Relaxed structures: Im-3m Li(110) on Fm-3m ThSe(100)

10 cells of Li(110) on 5 of ThSe(100), with [1-13] along [001]; the film is strained by +3.1% and −0.2% in the plane and −1.8% along its normal. The learned potential PET-MAD placed the film on the substrate, for up to three pairs of terminations. DFT then relaxed up to 6 Å on each side of the interface, with the rest of the substrate held and the rest of the film rigid, and the same atoms of each slab alone.

The interface (Li50Se20Th20), relaxed in r2SCAN+rVV10:
90
Lattice="4.1905 4.1905 0 -12.5716 8.3811 0 0 0 34.56" pbc="T T F"
Se -4.171 4.12 6.651
Se 0.02 4.119 6.651
Se -8.361 8.31 6.651
Se -4.171 8.31 6.651
Se -8.361 12.501 6.651
Th -2.075 2.022 7.258
Th -6.266 6.213 7.258
Th -2.076 6.213 7.258
Th -10.457 10.403 7.258
Th -6.266 10.403 7.258
Th -4.18 4.158 9.746
Th 0.011 4.158 9.746
Th -8.37 8.348 9.746
Th -4.18 8.348 9.746
Th -8.37 12.539 9.746
Se -2.083 2.063 10.112
Se -6.274 6.253 10.112
Se -2.083 6.253 10.112
Se -10.464 10.444 10.112
Se -6.274 10.444 10.112
Se -4.166 4.171 12.726
Se 0.026 4.18 12.718
Se -8.383 8.342 12.716
Se -4.198 8.341 12.728
Se -8.362 12.55 12.716
Th -6.293 6.241 13.137
Th -2.073 6.272 13.123
Th -10.459 10.457 13.148
Th -2.062 2.083 13.156
Th -6.29 10.436 13.158
Th -4.168 4.248 15.684
Th 0.126 4.226 15.669
Th -8.435 8.317 15.667
Th -4.228 8.268 15.69
Th -12.553 8.38 15.68
Se -1.999 6.265 16.207
Se -2.028 2.176 16.329
Se -6.378 6.236 16.269
Se -6.315 10.391 16.332
Se -10.444 10.459 16.324
Li -1.922 4.175 18.342
Li -10.517 8.094 18.422
Li 0.367 2.173 18.489
Li 2.248 4.516 18.523
Li -8.471 6.047 18.458
Li 0.08 6.487 18.455
Li -2.875 7.031 18.512
Li -6.452 8.214 18.465
Li -8.613 10.418 18.469
Li -5.375 5.398 18.642
Li -0.017 4.722 20.65
Li -4.551 7.594 20.725
Li -12.269 8.258 20.705
Li -8.814 8.414 20.713
Li -3.177 4.867 20.799
Li -1.641 2.164 20.947
Li -1.338 7.51 20.936
Li -6.322 9.957 20.923
Li 1.962 2.548 20.975
Li -7.122 6.002 21.017
Li 1.152 1.157 23.296
Li -3.457 2.833 23.296
Li -0.524 3.671 23.296
Li 2.41 4.509 23.296
Li -5.133 5.347 23.296
Li -2.2 6.185 23.296
Li -9.743 7.024 23.296
Li -6.81 7.862 23.296
Li -3.876 8.7 23.296
Li -8.486 10.376 23.296
Li -1.153 2 25.68
Li 1.78 2.838 25.68
Li -2.829 4.514 25.68
Li 0.104 5.353 25.68
Li -7.439 6.191 25.68
Li -4.506 7.029 25.68
Li -1.572 7.867 25.68
Li -9.115 8.705 25.68
Li -6.182 9.543 25.68
Li -7.858 12.057 25.68
Li 1.137 1.173 28.011
Li -3.473 2.849 28.011
Li -0.539 3.687 28.011
Li 2.394 4.525 28.011
Li -5.149 5.363 28.011
Li -2.215 6.202 28.011
Li -9.758 7.04 28.011
Li -6.825 7.878 28.011
Li -3.891 8.716 28.011
Li -8.501 10.392 28.011

The strained slab of Im-3m Li(110) alone (Li50), relaxed in r2SCAN+rVV10:
50
Lattice="4.1905 4.1905 0 -12.5716 8.3811 0 0 0 23.04" pbc="T T F"
Li 1.16 1.161 6.807
Li -3.45 2.837 6.807
Li -0.517 3.675 6.807
Li 2.417 4.513 6.807
Li -5.126 5.351 6.807
Li -2.193 6.189 6.807
Li -9.736 7.028 6.807
Li -6.803 7.866 6.807
Li -3.869 8.704 6.807
Li -8.479 10.38 6.807
Li -1.131 1.988 9.137
Li 1.802 2.826 9.137
Li -2.808 4.503 9.137
Li 0.126 5.341 9.137
Li -7.417 6.179 9.137
Li -4.484 7.017 9.137
Li -1.55 7.855 9.137
Li -9.093 8.693 9.137
Li -6.16 9.531 9.137
Li -7.836 12.045 9.137
Li -3.433 2.82 11.517
Li -0.5 3.658 11.517
Li 2.433 4.496 11.517
Li -5.11 5.334 11.517
Li -2.176 6.172 11.517
Li -9.719 7.01 11.517
Li -6.786 7.848 11.517
Li -3.853 8.687 11.517
Li -11.396 9.525 11.517
Li -8.462 10.363 11.517
Li -1.13 1.987 13.901
Li 1.804 2.825 13.901
Li -2.806 4.501 13.901
Li 0.128 5.339 13.901
Li -7.415 6.178 13.901
Li -4.482 7.016 13.901
Li -1.549 7.854 13.901
Li -9.092 8.692 13.901
Li -6.158 9.53 13.901
Li -7.835 12.044 13.901
Li 1.161 1.16 16.233
Li -3.449 2.836 16.233
Li -0.515 3.674 16.233
Li 2.418 4.512 16.233
Li -5.125 5.35 16.233
Li -2.192 6.188 16.233
Li -9.735 7.026 16.233
Li -6.801 7.864 16.233
Li -3.868 8.703 16.233
Li -8.477 10.379 16.233
